Relaxed surfaces of Sn2LaSe2I3 (Cmcm)

Miller indices refer to the conventional cell with roughly a = 4.4 Å, b = 14.4 Å, c = 16.9 Å. A slab's termination, or an adsorbate's site, needn't be the most stable one. Unless it was free, the lattice is the bulk crystal's, which may come from another functional.

A (010) slab (12 I, 4 La, 8 Se and 8 Sn atoms), relaxed in r2SCAN:
32
Lattice="4.3956 0 0 0 17.4234 0 0 0 28.405" pbc="T T F"
I 0 2.443 7.871
I 0 6.268 7.871
Sn 2.198 9.129 8.869
Sn 2.198 17.006 8.869
I 2.198 13.068 9.171
La 2.198 4.356 9.488
Se 0 10.178 10.269
Se 0 15.957 10.269
Se 2.198 1.474 10.805
Se 2.198 7.238 10.805
La 0 13.068 11.562
I 0 4.356 11.877
Sn 0 0.448 12.21
Sn 0 8.264 12.21
I 2.198 11.146 13.199
I 2.198 14.989 13.199
I 2.198 2.435 15.206
I 2.198 6.277 15.206
Sn 0 9.16 16.195
Sn 0 16.975 16.195
I 0 13.068 16.528
La 0 4.356 16.843
Se 2.198 10.186 17.6
Se 2.198 15.949 17.6
Se 0 1.466 18.136
Se 0 7.245 18.136
La 2.198 13.068 18.917
I 2.198 4.356 19.234
Sn 2.198 0.417 19.536
Sn 2.198 8.295 19.536
I 0 11.155 20.534
I 0 14.98 20.534

A (041) slab (18 I, 6 La, 12 Se and 12 Sn atoms), relaxed in r2SCAN with the first 20 atoms held:
48
Lattice="4.3956 0 0 2.1978 35.6131 0 0 0 28.3238" pbc="T T F"
I 4.396 0.458 12.498
I 4.396 9.381 12.591
I 2.198 16.309 12.571
Se 2.198 22.332 12.865
Sn 4.396 29.232 12.872
Sn 2.198 12.447 13.012
Se 4.396 19.346 13.02
I 4.396 25.369 13.314
I 2.198 32.297 13.294
I 4.396 5.607 13.387
Se 4.396 13.712 14.208
Sn 4.396 21.657 14.47
La 2.198 7.829 14.578
La 4.396 16.801 14.902
Sn 2.198 2.973 15.01
Se 2.198 10.918 15.272
I 2.198 19.023 16.093
I 2.198 27.946 16.186
I 4.396 34.874 16.166
Sn 4.396 12.183 16.467
Sn 4.396 1.738 7.974
I 4.396 26.433 9.016
I 2.198 33.387 8.973
Se 2.198 0.834 9.433
Se 4.396 3.977 9.435
Sn 2.198 29.463 9.433
I 4.396 22.676 9.787
Se 4.396 30.758 10.612
Sn 2.198 3.115 10.962
La 2.198 24.863 10.969
La 4.396 33.855 11.307
Sn 2.198 20.043 11.42
Se 2.198 27.966 11.688
Se 2.198 5.277 16.47
Se 4.396 2.29 16.613
Sn 4.396 30.928 16.645
I 4.396 8.322 16.93
I 2.198 15.252 16.865
I 2.198 24.136 17.245
Se 2.198 32.236 17.796
Sn 4.396 4.572 18.069
La 4.396 26.392 18.091
La 2.198 35.357 18.502
Se 4.396 29.429 18.945
I 2.198 1.936 19.685
Sn 2.198 30.787 20.073
I 2.198 26.531 20.45
I 4.396 33.793 20.466

A (021) slab (12 I, 4 La, 8 Se and 8 Sn atoms), relaxed in r2SCAN with the first 14 atoms held:
32
Lattice="4.3956 0 0 2.1978 18.9096 0 0 0 30.0287" pbc="T T F"
I 4.396 8.323 12.496
I 4.396 3.099 12.603
La 2.198 10.731 13.243
Se 2.198 13.896 13.337
I 2.198 18.455 14.101
Sn 4.396 15.365 14.27
Sn 2.198 6.046 14.591
I 4.396 11.657 15.438
Se 2.198 8.59 15.575
Se 4.396 5.688 16.294
I 2.198 2.621 16.432
Sn 4.396 8.233 17.279
Sn 4.396 17.823 17.599
I 2.198 14.733 17.768
Sn 4.396 3.501 7.919
Se 4.396 5.977 8.925
Se 2.198 2.89 9.522
I 2.198 18.704 9.653
Sn 2.198 5.423 10.591
Sn 2.198 14.95 10.843
I 4.396 11.864 11.018
Se 4.396 16.437 11.761
La 2.198 0.706 11.854
Se 4.396 0.375 18.528
La 4.396 3.571 18.633
I 2.198 5.942 19.374
I 2.198 11.22 19.574
La 4.396 13.607 19.944
Se 4.396 16.745 20.135
I 2.198 2.394 20.852
Sn 2.198 18.261 21.028
I 2.198 14.226 22.227

A (011) slab (12 I, 4 La, 8 Se and 8 Sn atoms), relaxed in r2SCAN:
32
Lattice="4.3956 0 0 0 22.7942 0 0 0 28.8581" pbc="T T F"
I 0 3.42 7.837
I 0 6.953 9.651
La 2.198 4.565 9.908
Sn 0 22.551 10.015
Se 2.198 1.471 10.431
Sn 2.198 10.596 10.687
Se 2.198 13.277 10.851
I 2.198 19.645 11.095
I 0 4.012 12.333
Se 0 10.551 12.408
Sn 0 13.294 12.6
Se 0 22.266 12.69
Sn 2.198 1.139 13.162
I 2.198 7.646 13.484
I 2.198 16.709 13.567
La 0 19.207 13.571
La 0 9.222 15.287
I 2.198 11.719 15.291
I 2.198 20.782 15.374
Sn 2.198 4.496 15.696
Se 0 6.162 16.168
Sn 0 15.135 16.258
I 0 1.623 16.525
Se 0 17.877 16.45
I 2.198 8.783 17.763
Se 2.198 15.152 18.007
Sn 2.198 17.832 18.171
Se 2.198 4.163 18.427
Sn 0 5.877 18.843
La 2.198 1.07 18.95
I 0 21.475 19.207
I 0 2.214 21.022
